Relaxed structures: Fm-3m CaO(100) on C2/c Ta2O5(100)

7 cells of CaO(100) on 3 of Ta2O5(100), with [013] along [011]; the film is strained by +4.6% and −4.9% in the plane and +0.1% along its normal. The learned potential PET-MAD placed the film on the substrate, for up to three pairs of terminations. DFT then relaxed up to 6 Å on each side of the interface, with the rest of the substrate held and the rest of the film rigid, and the same atoms of each slab alone.

The interface (56 Ca, 146 O and 36 Ta atoms), relaxed in r2SCAN+rVV10:
238
Lattice="4.8378 5.5109 0 -9.6756 5.5109 0 0 0 50.4" pbc="T T F"
O -0.148 2.388 6.922
O -4.7 5.141 6.924
O 0.137 5.141 6.924
O -4.986 7.898 6.922
O -0.148 7.898 6.922
O -4.7 10.652 6.924
Ta -1.083 0.892 7.73
O -2.568 2.119 7.737
Ta -3.764 3.646 7.731
Ta 1.074 3.646 7.731
O -7.12 4.876 7.736
O -2.282 4.876 7.736
O 2.556 4.876 7.736
Ta -5.921 6.403 7.73
Ta -1.083 6.403 7.73
O -7.406 7.63 7.737
O -2.568 7.63 7.737
Ta -3.764 9.157 7.731
O -0.495 0.986 9.524
O -4.346 3.737 9.527
O 0.492 3.737 9.527
O -5.333 6.497 9.524
O -0.495 6.497 9.524
O -4.346 9.248 9.527
O -2.139 2.864 10.864
O -7.536 5.619 10.864
O -2.698 5.619 10.864
O 2.139 5.619 10.864
O -6.977 8.375 10.864
O -2.139 8.375 10.864
Ta -1.194 1.339 11.258
Ta -3.643 4.095 11.259
Ta 1.195 4.095 11.259
Ta -6.031 6.85 11.258
Ta -1.193 6.85 11.258
Ta -3.643 9.606 11.259
O 0.348 2.291 12.073
O -5.186 5.046 12.073
O -0.348 5.046 12.073
O -4.49 7.802 12.073
O 0.348 7.802 12.073
O -5.186 10.557 12.073
O -2.071 1.221 13.177
O -2.767 3.976 13.177
O 2.071 3.976 13.177
O -6.909 6.731 13.177
O -2.071 6.731 13.177
O -2.767 9.487 13.177
Ta -3.607 2.188 13.994
Ta 1.231 2.188 13.994
Ta -6.069 4.943 13.994
Ta -1.231 4.943 13.994
Ta 3.607 4.943 13.994
Ta -3.607 7.699 13.994
O 0.273 0.659 14.38
O -5.111 3.414 14.38
O -0.273 3.414 14.38
O -4.565 6.17 14.38
O 0.273 6.17 14.38
O -5.111 8.925 14.38
O -2.879 2.548 15.725
O 1.959 2.548 15.725
O -6.797 5.304 15.725
O -1.959 5.304 15.725
O 2.879 5.304 15.725
O -2.879 8.059 15.725
O -0.273 1.682 17.07
O -4.565 4.437 17.07
O 0.273 4.437 17.07
O -5.111 7.193 17.07
O -0.273 7.193 17.07
O -4.565 9.948 17.07
Ta -3.607 2.908 17.455
Ta 1.231 2.908 17.455
Ta -6.069 5.664 17.455
Ta -1.231 5.664 17.455
Ta 3.607 5.664 17.455
Ta -3.607 8.419 17.455
O -2.071 3.876 18.273
O 2.767 3.876 18.273
O -7.605 6.631 18.273
O -2.767 6.631 18.273
O 2.071 6.631 18.273
O -2.071 9.387 18.273
O -5.202 5.548 19.33
O -4.489 2.779 19.388
O 0.336 2.793 19.361
O 4.508 5.529 19.43
O -0.343 5.591 19.41
O -4.483 8.342 19.405
Ta -6.067 3.708 20.117
Ta -1.183 3.783 20.118
Ta -8.451 6.519 20.149
Ta -3.674 6.498 20.091
Ta 1.172 6.569 20.39
Ta -6 9.328 20.422
O -2.145 2.282 20.592
O -7.52 4.982 20.589
O -2.701 5.004 20.559
O 2.167 5.027 20.613
O -2.114 7.693 20.589
O -7.019 7.785 20.61
O -5.108 4.162 21.727
O 0.372 1.375 21.847
O -0.379 4.173 21.832
O -4.519 6.95 21.752
O 0.742 6.857 22.191
O -5.6 9.54 22.252
O -7.084 5.859 23.23
O -2.53 8.668 23.151
O -2.287 5.831 23.298
Ta -5.859 4.42 23.395
Ta -3.62 7.151 23.365
Ta -1.083 4.335 23.54
Ta 1.029 1.414 23.59
O -2.587 3.162 23.871
O 2.34 2.752 24.206
Ta 1.123 7.154 24.249
O -0.157 2.796 24.342
O -4.663 5.592 24.33
Ta -5.993 9.603 24.336
O 2.525 5.696 24.363
O -9.309 5.462 24.537
O -0.375 8.427 24.467
O -0.145 5.603 24.589
O -4.59 8.194 24.621
O 1.247 7.429 26.204
O -5.999 9.388 26.294
Ca -5.097 4.022 26.624
Ca -4.38 7.015 26.64
Ca 1.708 2.462 26.749
Ca -1.458 3.192 26.714
Ca -1.039 6.321 26.719
Ca -3.646 10.312 26.71
O -2.964 5.105 26.869
Ca 2.464 5.643 26.879
O -6.509 5.973 26.853
O -2.343 8.299 26.864
O -0.248 1.263 27.008
O 0.463 4.402 27.029
O -5.056 3.959 29.119
Ca -3.016 5.167 29.143
Ca -6.473 5.955 29.137
O -4.442 7.167 29.117
Ca -2.335 8.322 29.13
Ca -0.232 1.244 29.207
O 1.878 2.44 29.174
O -1.685 3.183 29.171
Ca 0.418 4.386 29.218
O 2.505 5.583 29.205
O -0.915 6.382 29.161
Ca -5.779 9.111 29.226
O -3.742 10.267 29.157
Ca 1.117 7.551 29.253
O -0.255 1.239 31.562
Ca 1.819 2.42 31.562
Ca -1.637 3.207 31.562
Ca -5.092 3.995 31.562
O 0.437 4.388 31.562
O -3.019 5.176 31.562
Ca 2.51 5.569 31.562
O -6.474 5.963 31.562
Ca -0.946 6.356 31.562
Ca -4.401 7.144 31.562
O 1.128 7.537 31.562
O -2.328 8.325 31.562
O -5.783 9.112 31.562
Ca -3.71 10.293 31.562
Ca -0.255 1.239 33.96
O 1.819 2.42 33.96
O -1.637 3.207 33.96
O -5.092 3.995 33.96
Ca 0.437 4.388 33.96
Ca -3.019 5.176 33.96
O 2.51 5.569 33.96
Ca -6.474 5.963 33.96
O -0.946 6.356 33.96
O -4.401 7.144 33.96
Ca 1.128 7.537 33.96
Ca -2.328 8.325 33.96
Ca -5.783 9.112 33.96
O -3.71 10.293 33.96
O -0.255 1.239 36.357
Ca 1.819 2.42 36.357
Ca -1.637 3.207 36.357
Ca -5.092 3.995 36.357
O 0.437 4.388 36.357
O -3.019 5.176 36.357
Ca 2.51 5.569 36.357
O -6.474 5.963 36.357
Ca -0.946 6.356 36.357
Ca -4.401 7.144 36.357
O 1.128 7.537 36.357
O -2.328 8.325 36.357
O -5.783 9.112 36.357
Ca -3.71 10.293 36.357
Ca -0.255 1.239 38.755
O 1.819 2.42 38.755
O -1.637 3.207 38.755
O -5.092 3.995 38.755
Ca 0.437 4.388 38.755
Ca -3.019 5.176 38.755
O 2.51 5.569 38.755
Ca -6.474 5.963 38.755
O -0.946 6.356 38.755
O -4.401 7.144 38.755
Ca 1.128 7.537 38.755
Ca -2.328 8.325 38.755
Ca -5.783 9.112 38.755
O -3.71 10.293 38.755
O -0.256 1.24 41.131
Ca 1.819 2.421 41.142
Ca -1.637 3.208 41.142
Ca -5.092 3.995 41.142
O 0.436 4.389 41.131
O -3.02 5.176 41.131
Ca 2.51 5.57 41.142
O -6.476 5.964 41.131
Ca -0.946 6.357 41.142
Ca -4.401 7.144 41.142
O 1.127 7.538 41.131
O -2.329 8.326 41.131
O -5.784 9.113 41.131
Ca -3.71 10.293 41.142
Ca -0.254 1.238 43.504
O 1.819 2.418 43.469
O -1.637 3.205 43.469
O -5.093 3.993 43.469
Ca 0.437 4.387 43.504
Ca -3.019 5.174 43.504
O 2.51 5.567 43.469
Ca -6.475 5.961 43.504
O -0.946 6.355 43.469
O -4.402 7.142 43.469
Ca 1.128 7.536 43.504
Ca -2.328 8.323 43.504
Ca -5.783 9.111 43.504
O -3.71 10.291 43.469

The strained slab of Fm-3m CaO(100) alone (56 Ca and 56 O atoms), relaxed in r2SCAN+rVV10:
112
Lattice="4.8378 5.5109 0 -9.6756 5.5109 0 0 0 30.24" pbc="T T F"
O -0.252 1.237 6.807
Ca 1.821 2.418 6.786
Ca -1.635 3.206 6.786
Ca -5.09 3.993 6.786
O 0.439 4.386 6.807
O -3.017 5.174 6.807
Ca 2.512 5.567 6.786
O -6.472 5.961 6.807
Ca -0.943 6.355 6.786
Ca -4.399 7.142 6.786
O 1.13 7.535 6.807
O -2.326 8.323 6.807
O -5.781 9.11 6.807
Ca -3.708 10.291 6.786
Ca -0.252 1.238 9.141
O 1.821 2.419 9.131
O -1.635 3.206 9.131
O -5.09 3.993 9.131
Ca 0.439 4.387 9.141
Ca -3.017 5.174 9.141
O 2.512 5.568 9.131
Ca -6.473 5.961 9.141
O -0.944 6.355 9.131
O -4.399 7.142 9.131
Ca 1.13 7.536 9.141
Ca -2.326 8.323 9.141
Ca -5.781 9.111 9.141
O -3.708 10.291 9.131
O -0.252 1.238 11.524
Ca 1.821 2.419 11.524
Ca -1.634 3.206 11.524
Ca -5.09 3.994 11.524
O 0.439 4.387 11.524
O -3.017 5.175 11.524
Ca 2.512 5.568 11.524
O -6.472 5.962 11.524
Ca -0.943 6.356 11.524
Ca -4.399 7.143 11.524
O 1.13 7.536 11.524
O -2.325 8.324 11.524
O -5.781 9.111 11.524
Ca -3.708 10.292 11.524
Ca -0.252 1.238 13.922
O 1.821 2.419 13.922
O -1.634 3.206 13.922
O -5.09 3.994 13.922
Ca 0.439 4.387 13.922
Ca -3.017 5.175 13.922
O 2.512 5.568 13.922
Ca -6.472 5.962 13.922
O -0.943 6.356 13.922
O -4.399 7.143 13.922
Ca 1.13 7.536 13.922
Ca -2.325 8.324 13.922
Ca -5.781 9.111 13.922
O -3.708 10.292 13.922
O -0.252 1.238 16.319
Ca 1.821 2.419 16.319
Ca -1.634 3.206 16.319
Ca -5.09 3.994 16.319
O 0.439 4.387 16.319
O -3.017 5.175 16.319
Ca 2.512 5.568 16.319
O -6.472 5.962 16.319
Ca -0.943 6.356 16.319
Ca -4.399 7.143 16.319
O 1.13 7.536 16.319
O -2.325 8.324 16.319
O -5.781 9.111 16.319
Ca -3.708 10.292 16.319
Ca -0.252 1.238 18.717
O 1.821 2.419 18.717
O -1.634 3.206 18.717
O -5.09 3.994 18.717
Ca 0.439 4.387 18.717
Ca -3.017 5.175 18.717
O 2.512 5.568 18.717
Ca -6.472 5.962 18.717
O -0.943 6.356 18.717
O -4.399 7.143 18.717
Ca 1.13 7.536 18.717
Ca -2.325 8.324 18.717
Ca -5.781 9.111 18.717
O -3.708 10.292 18.717
O -0.253 1.239 21.093
Ca 1.821 2.42 21.104
Ca -1.635 3.207 21.104
Ca -5.09 3.994 21.104
O 0.438 4.388 21.093
O -3.018 5.176 21.093
Ca 2.512 5.569 21.104
O -6.473 5.963 21.093
Ca -0.943 6.356 21.104
Ca -4.399 7.143 21.104
O 1.129 7.537 21.093
O -2.326 8.325 21.093
O -5.782 9.112 21.093
Ca -3.708 10.292 21.104
O 1.821 2.417 23.431
O -1.635 3.204 23.431
O -5.09 3.992 23.431
O 2.512 5.566 23.431
O -0.944 6.354 23.431
O -4.399 7.141 23.431
O -3.708 10.29 23.431
Ca -0.252 1.237 23.465
Ca 0.439 4.386 23.465
Ca -3.017 5.173 23.465
Ca -6.472 5.96 23.465
Ca 1.13 7.535 23.465
Ca -2.326 8.322 23.465
Ca -5.781 9.11 23.465
